Relaxed structures from a DFT study of BC adsorbed on Si-terminated MnP-type RhSi(011) (axes b < a < c)

They can include metastable forms and reference structures, such as a clean host or a free molecule. Learned potentials proposed many of the starting structures, and made any amorphous part.

A slab (BCRh48Si48), relaxed in rev-vdW-DF2 with the first 48 atoms held:
98
Lattice="13.2151 0 0 -5.5688 11.9845 0 0 0 22.5" pbc="T T F"
Si 12.645 1.027 6
Si 5.431 1.414 6
Si 7.949 4.023 6
Si 0.735 4.41 6
Si 3.253 7.019 6
Si 9.255 7.406 6
Si -1.443 10.016 6
Si 4.559 10.403 6
Rh 10.353 0.718 6.726
Rh 1.421 2.201 6.726
Rh 5.657 3.714 6.726
Rh 9.94 5.197 6.726
Rh 0.961 6.71 6.726
Rh 5.244 8.194 6.726
Rh -3.735 9.707 6.726
Rh 0.548 11.19 6.726
Rh 3.475 0.243 6.992
Rh 7.711 1.756 6.992
Rh -1.221 3.239 6.992
Rh 3.015 4.752 6.992
Rh 7.298 6.235 6.992
Rh -1.681 7.748 6.992
Rh 2.602 9.231 6.992
Rh 6.838 10.744 6.992
Si 3.701 2.543 7.718
Si 9.702 2.93 7.718
Si -0.995 5.539 7.718
Si 5.006 5.926 7.718
Si 7.524 8.535 7.718
Si 0.31 8.922 7.718
Si 2.828 11.531 7.718
Si -4.386 11.918 7.718
Si 0.161 2.173 8.795
Si 6.162 2.559 8.795
Si 8.68 5.169 8.795
Si 1.466 5.556 8.795
Si 3.984 8.165 8.795
Si -3.23 8.552 8.795
Si -0.712 11.161 8.795
Si 5.289 11.548 8.795
Rh 6.848 0.35 9.521
Rh 11.084 1.863 9.521
Rh 2.152 3.346 9.521
Rh 6.388 4.859 9.521
Rh -2.544 6.343 9.521
Rh 1.692 7.856 9.521
Rh 5.975 9.339 9.521
Rh -3.004 10.852 9.521
Rh 4.223 1.397 9.728
Rh 8.444 2.923 9.737
Rh -0.463 4.411 9.733
Rh 3.741 5.92 9.74
Rh 8.054 7.389 9.733
Rh 3.359 10.39 9.712
Rh 7.57 11.905 9.739
Rh -0.958 8.896 9.776
Si 10.465 4.085 10.447
Si 1.073 10.069 10.431
Si 9.13 0.704 10.48
Si 1.931 1.087 10.472
Si 4.41 3.709 10.487
Si 5.759 7.072 10.474
Si 8.258 9.69 10.486
Si -0.276 6.7 10.573
Si 6.955 3.771 11.64
Si 4.785 9.452 11.642
Si 5.617 0.478 11.66
Si 11.704 0.763 11.656
Si 0.9 3.507 11.678
Si 9.5 6.431 11.681
Si 2.244 6.791 11.688
Si -2.376 9.741 11.658
Rh 3.319 0.154 12.239
Rh -1.394 3.123 12.21
Rh 7.149 6.145 12.245
Rh 2.5 9.183 12.182
Rh 7.705 1.566 12.252
Rh 2.994 4.594 12.282
Rh 6.855 10.555 12.278
Rh 9.178 4.098 12.424
Rh -1.654 7.561 12.401
Rh -0.142 10.153 12.422
Rh 0.721 1.16 12.483
Rh 4.994 2.642 12.509
Rh 4.531 7.156 12.477
Rh 8.849 8.609 12.503
Rh 4.152 11.618 12.502
Rh 0.261 5.669 12.633
Si 2.696 2.342 13.027
Si 5.233 4.955 13.049
Si 6.543 8.311 13.036
Si -4.134 10.928 13.037
Si 1.84 11.323 13.031
Si 9.94 1.917 13.056
Si -2.154 5.053 13.279
Si 0.791 8.135 13.289
C -1.438 6.302 14.257
B -0.287 7.105 14.41

A slab (BCRh48Si48), relaxed in rev-vdW-DF2 with the first 48 atoms held:
98
Lattice="13.2151 0 0 -5.5688 11.9845 0 0 0 22.5" pbc="T T F"
Si 12.645 1.027 6
Si 5.431 1.414 6
Si 7.949 4.023 6
Si 0.735 4.41 6
Si 3.253 7.019 6
Si 9.255 7.406 6
Si -1.443 10.016 6
Si 4.559 10.403 6
Rh 10.353 0.718 6.726
Rh 1.421 2.201 6.726
Rh 5.657 3.714 6.726
Rh 9.94 5.197 6.726
Rh 0.961 6.71 6.726
Rh 5.244 8.194 6.726
Rh -3.735 9.707 6.726
Rh 0.548 11.19 6.726
Rh 3.475 0.243 6.992
Rh 7.711 1.756 6.992
Rh -1.221 3.239 6.992
Rh 3.015 4.752 6.992
Rh 7.298 6.235 6.992
Rh -1.681 7.748 6.992
Rh 2.602 9.231 6.992
Rh 6.838 10.744 6.992
Si 3.701 2.543 7.718
Si 9.702 2.93 7.718
Si -0.995 5.539 7.718
Si 5.006 5.926 7.718
Si 7.524 8.535 7.718
Si 0.31 8.922 7.718
Si 2.828 11.531 7.718
Si -4.386 11.918 7.718
Si 0.161 2.173 8.795
Si 6.162 2.559 8.795
Si 8.68 5.169 8.795
Si 1.466 5.556 8.795
Si 3.984 8.165 8.795
Si -3.23 8.552 8.795
Si -0.712 11.161 8.795
Si 5.289 11.548 8.795
Rh 6.848 0.35 9.521
Rh 11.084 1.863 9.521
Rh 2.152 3.346 9.521
Rh 6.388 4.859 9.521
Rh -2.544 6.343 9.521
Rh 1.692 7.856 9.521
Rh 5.975 9.339 9.521
Rh -3.004 10.852 9.521
Rh 4.222 1.399 9.744
Rh 8.444 2.92 9.735
Rh -0.505 4.377 9.74
Rh 8.044 7.393 9.738
Rh -0.947 8.913 9.734
Rh 3.353 10.386 9.736
Rh 3.745 5.907 9.776
Rh 7.606 11.954 9.78
Si 9.142 0.712 10.486
Si 4.406 3.704 10.536
Si 10.428 4.085 10.488
Si -0.264 6.695 10.495
Si 5.756 7.077 10.486
Si 8.256 9.713 10.49
Si 1.064 10.067 10.479
Si 1.976 1.077 10.57
Si 0.936 3.521 11.479
Si 5.634 0.478 11.635
Si 9.429 6.496 11.647
Si 11.733 0.867 11.677
Si 7.034 3.82 11.658
Si 2.314 6.757 11.688
Si 4.766 9.479 11.666
Si -2.374 9.823 11.658
Rh 7.744 1.599 12.261
Rh 7.146 6.175 12.283
Rh -1.662 7.599 12.258
Rh 2.459 9.153 12.265
Rh 6.873 10.63 12.301
Rh 3.341 0.191 12.361
Rh 2.952 4.547 12.377
Rh 5.074 2.657 12.522
Rh -1.321 3.198 12.493
Rh 9.269 4.175 12.525
Rh 4.551 7.166 12.505
Rh 8.855 8.673 12.518
Rh -0.137 10.166 12.497
Rh 4.173 11.653 12.511
Rh 0.732 1.297 12.585
Rh 0.288 5.624 12.638
Si 6.547 8.367 13.031
Si 1.862 11.345 13.019
Si 9.945 1.954 13.12
Si 5.229 4.953 13.093
Si -2.051 5.441 13.091
Si 0.564 7.961 13.063
Si -4.137 10.994 13.081
B 0.408 3.591 13.563
C 1.737 3.01 13.67
Si 3.231 2.047 13.785

A slab (BCRh48Si48), relaxed in rev-vdW-DF2 with the first 48 atoms held:
98
Lattice="13.2151 0 0 -5.5688 11.9845 0 0 0 22.5" pbc="T T F"
Si 12.645 1.027 6
Si 5.431 1.414 6
Si 7.949 4.023 6
Si 0.735 4.41 6
Si 3.253 7.019 6
Si 9.255 7.406 6
Si -1.443 10.016 6
Si 4.559 10.403 6
Rh 10.353 0.718 6.726
Rh 1.421 2.201 6.726
Rh 5.657 3.714 6.726
Rh 9.94 5.197 6.726
Rh 0.961 6.71 6.726
Rh 5.244 8.194 6.726
Rh -3.735 9.707 6.726
Rh 0.548 11.19 6.726
Rh 3.475 0.243 6.992
Rh 7.711 1.756 6.992
Rh -1.221 3.239 6.992
Rh 3.015 4.752 6.992
Rh 7.298 6.235 6.992
Rh -1.681 7.748 6.992
Rh 2.602 9.231 6.992
Rh 6.838 10.744 6.992
Si 3.701 2.543 7.718
Si 9.702 2.93 7.718
Si -0.995 5.539 7.718
Si 5.006 5.926 7.718
Si 7.524 8.535 7.718
Si 0.31 8.922 7.718
Si 2.828 11.531 7.718
Si -4.386 11.918 7.718
Si 0.161 2.173 8.795
Si 6.162 2.559 8.795
Si 8.68 5.169 8.795
Si 1.466 5.556 8.795
Si 3.984 8.165 8.795
Si -3.23 8.552 8.795
Si -0.712 11.161 8.795
Si 5.289 11.548 8.795
Rh 6.848 0.35 9.521
Rh 11.084 1.863 9.521
Rh 2.152 3.346 9.521
Rh 6.388 4.859 9.521
Rh -2.544 6.343 9.521
Rh 1.692 7.856 9.521
Rh 5.975 9.339 9.521
Rh -3.004 10.852 9.521
Rh 4.219 1.395 9.739
Rh 8.461 2.946 9.748
Rh 3.747 5.916 9.726
Rh 8.05 7.387 9.738
Rh -0.947 8.924 9.72
Rh 3.351 10.384 9.729
Rh 7.567 11.92 9.73
Rh -0.482 4.377 9.769
Si 9.133 0.724 10.443
Si -0.278 6.715 10.435
Si 1.917 1.087 10.489
Si 4.429 3.707 10.473
Si 5.762 7.062 10.487
Si 8.244 9.704 10.473
Si 1.052 10.076 10.482
Si 10.47 4.056 10.577
Si 4.748 9.397 11.638
Si -2.401 9.819 11.646
Si 5.584 0.45 11.657
Si 11.643 0.87 11.704
Si 0.875 3.45 11.665
Si 7.034 3.784 11.67
Si 9.46 6.404 11.678
Si 2.333 6.799 11.657
Rh 7.677 1.537 12.188
Rh 3.001 4.575 12.238
Rh -1.687 7.629 12.203
Rh 2.432 9.149 12.249
Rh 6.816 10.58 12.241
Rh 3.292 0.181 12.276
Rh 7.157 6.149 12.276
Rh 0.327 5.654 12.426
Rh 4.102 11.544 12.412
Rh 0.686 1.171 12.509
Rh 5.005 2.64 12.488
Rh -1.399 3.214 12.461
Rh 4.551 7.146 12.513
Rh 8.836 8.628 12.478
Rh -0.171 10.16 12.502
Rh 9.253 4.097 12.598
Si 2.693 2.355 13.041
Si 5.241 4.934 13.031
Si 0.546 7.944 13.028
Si 6.548 8.336 13.043
Si -4.181 10.939 13.032
Si 1.813 11.325 13.064
Si -1.885 5.617 13.248
Si 9.761 1.67 13.306
C 10.71 4.356 14.29
B 10.563 2.953 14.392

A slab (BCRh48Si48), relaxed in rev-vdW-DF2 with the first 48 atoms held:
98
Lattice="13.2151 0 0 -5.5688 11.9845 0 0 0 22.5" pbc="T T F"
Si 12.645 1.027 6
Si 5.431 1.414 6
Si 7.949 4.023 6
Si 0.735 4.41 6
Si 3.253 7.019 6
Si 9.255 7.406 6
Si -1.443 10.016 6
Si 4.559 10.403 6
Rh 10.353 0.718 6.726
Rh 1.421 2.201 6.726
Rh 5.657 3.714 6.726
Rh 9.94 5.197 6.726
Rh 0.961 6.71 6.726
Rh 5.244 8.194 6.726
Rh -3.735 9.707 6.726
Rh 0.548 11.19 6.726
Rh 3.475 0.243 6.992
Rh 7.711 1.756 6.992
Rh -1.221 3.239 6.992
Rh 3.015 4.752 6.992
Rh 7.298 6.235 6.992
Rh -1.681 7.748 6.992
Rh 2.602 9.231 6.992
Rh 6.838 10.744 6.992
Si 3.701 2.543 7.718
Si 9.702 2.93 7.718
Si -0.995 5.539 7.718
Si 5.006 5.926 7.718
Si 7.524 8.535 7.718
Si 0.31 8.922 7.718
Si 2.828 11.531 7.718
Si -4.386 11.918 7.718
Si 0.161 2.173 8.795
Si 6.162 2.559 8.795
Si 8.68 5.169 8.795
Si 1.466 5.556 8.795
Si 3.984 8.165 8.795
Si -3.23 8.552 8.795
Si -0.712 11.161 8.795
Si 5.289 11.548 8.795
Rh 6.848 0.35 9.521
Rh 11.084 1.863 9.521
Rh 2.152 3.346 9.521
Rh 6.388 4.859 9.521
Rh -2.544 6.343 9.521
Rh 1.692 7.856 9.521
Rh 5.975 9.339 9.521
Rh -3.004 10.852 9.521
Rh 4.223 1.399 9.734
Rh 8.445 2.92 9.743
Rh 3.747 5.919 9.736
Rh 8.045 7.39 9.735
Rh -0.945 8.912 9.738
Rh 7.569 11.874 9.74
Rh -0.481 4.387 9.776
Rh 3.376 10.437 9.78
Si 1.923 1.084 10.494
Si 4.421 3.709 10.478
Si 10.457 4.058 10.536
Si -0.267 6.704 10.486
Si 5.748 7.093 10.486
Si 8.266 9.681 10.488
Si 1.069 10.082 10.49
Si 9.1 0.748 10.57
Si 11.753 0.834 11.479
Si 7.015 3.812 11.634
Si -2.343 9.789 11.646
Si 5.648 0.487 11.657
Si 0.893 3.447 11.687
Si 9.455 6.489 11.658
Si 2.328 6.818 11.666
Si 4.797 9.505 11.676
Rh 3.331 0.196 12.258
Rh 3.004 4.588 12.265
Rh 7.142 6.198 12.261
Rh -1.672 7.584 12.282
Rh 2.483 9.214 12.3
Rh 7.719 1.611 12.361
Rh -1.38 3.095 12.377
Rh 5.016 2.661 12.497
Rh 9.226 4.223 12.523
Rh 0.321 5.648 12.504
Rh 4.549 7.195 12.511
Rh 8.835 8.666 12.524
Rh -0.127 10.186 12.518
Rh 6.842 10.635 12.492
Rh 0.719 1.133 12.637
Rh 4.252 11.694 12.583
Si 5.244 4.97 13.02
Si 0.569 7.964 13.03
Si 2.722 2.367 13.063
Si -1.971 5.33 13.093
Si 6.536 8.343 13.12
Si -4.031 10.918 13.091
Si 1.884 11.367 13.079
B 12.04 0.383 13.562
C 10.952 1.342 13.666
Si 9.449 2.292 13.783

A slab (BCRh48Si48), relaxed in rev-vdW-DF2 with the first 48 atoms held:
98
Lattice="13.2151 0 0 -5.5688 11.9845 0 0 0 22.5" pbc="T T F"
Si 12.645 1.027 6
Si 5.431 1.414 6
Si 7.949 4.023 6
Si 0.735 4.41 6
Si 3.253 7.019 6
Si 9.255 7.406 6
Si -1.443 10.016 6
Si 4.559 10.403 6
Rh 10.353 0.718 6.726
Rh 1.421 2.201 6.726
Rh 5.657 3.714 6.726
Rh 9.94 5.197 6.726
Rh 0.961 6.71 6.726
Rh 5.244 8.194 6.726
Rh -3.735 9.707 6.726
Rh 0.548 11.19 6.726
Rh 3.475 0.243 6.992
Rh 7.711 1.756 6.992
Rh -1.221 3.239 6.992
Rh 3.015 4.752 6.992
Rh 7.298 6.235 6.992
Rh -1.681 7.748 6.992
Rh 2.602 9.231 6.992
Rh 6.838 10.744 6.992
Si 3.701 2.543 7.718
Si 9.702 2.93 7.718
Si -0.995 5.539 7.718
Si 5.006 5.926 7.718
Si 7.524 8.535 7.718
Si 0.31 8.922 7.718
Si 2.828 11.531 7.718
Si -4.386 11.918 7.718
Si 0.161 2.173 8.795
Si 6.162 2.559 8.795
Si 8.68 5.169 8.795
Si 1.466 5.556 8.795
Si 3.984 8.165 8.795
Si -3.23 8.552 8.795
Si -0.712 11.161 8.795
Si 5.289 11.548 8.795
Rh 6.848 0.35 9.521
Rh 11.084 1.863 9.521
Rh 2.152 3.346 9.521
Rh 6.388 4.859 9.521
Rh -2.544 6.343 9.521
Rh 1.692 7.856 9.521
Rh 5.975 9.339 9.521
Rh -3.004 10.852 9.521
Rh 8.442 2.914 9.725
Rh -0.475 4.384 9.749
Rh 3.744 5.912 9.73
Rh 8.04 7.385 9.725
Rh -0.949 8.911 9.748
Rh 3.355 10.377 9.735
Rh 7.568 11.907 9.737
Rh 4.227 1.411 9.756
Si 9.162 0.694 10.483
Si 1.921 1.089 10.486
Si 4.403 3.723 10.507
Si 10.458 4.072 10.494
Si -0.265 6.691 10.484
Si 5.734 7.085 10.504
Si 8.243 9.694 10.482
Si 1.069 10.059 10.467
Si 6.963 3.815 11.49
Si 5.591 0.402 11.637
Si 9.442 6.433 11.64
Si 11.658 0.796 11.683
Si 0.912 3.45 11.686
Si 2.347 6.725 11.688
Si 4.741 9.405 11.688
Si -2.389 9.764 11.665
Rh 7.653 1.542 12.212
Rh 7.155 6.161 12.225
Rh 2.443 9.108 12.244
Rh 3.301 0.155 12.272
Rh 11.761 3.126 12.31
Rh 3.056 4.521 12.317
Rh -1.695 7.54 12.269
Rh 6.82 10.559 12.264
Rh 0.696 1.168 12.5
Rh 5.083 2.587 12.487
Rh 9.136 4.125 12.491
Rh 0.304 5.606 12.501
Rh 4.575 7.093 12.547
Rh 8.834 8.623 12.499
Rh -0.153 10.127 12.488
Rh 4.132 11.635 12.514
Si 0.546 7.903 13.038
Si -4.17 10.928 13.027
Si 1.857 11.272 13.049
Si 2.737 2.321 13.07
Si -2.033 5.306 13.073
Si 6.539 8.312 13.071
Si 5.443 4.827 13.315
Si 9.896 1.922 13.421
B 7.034 3.429 13.699
C 8.283 2.67 13.95
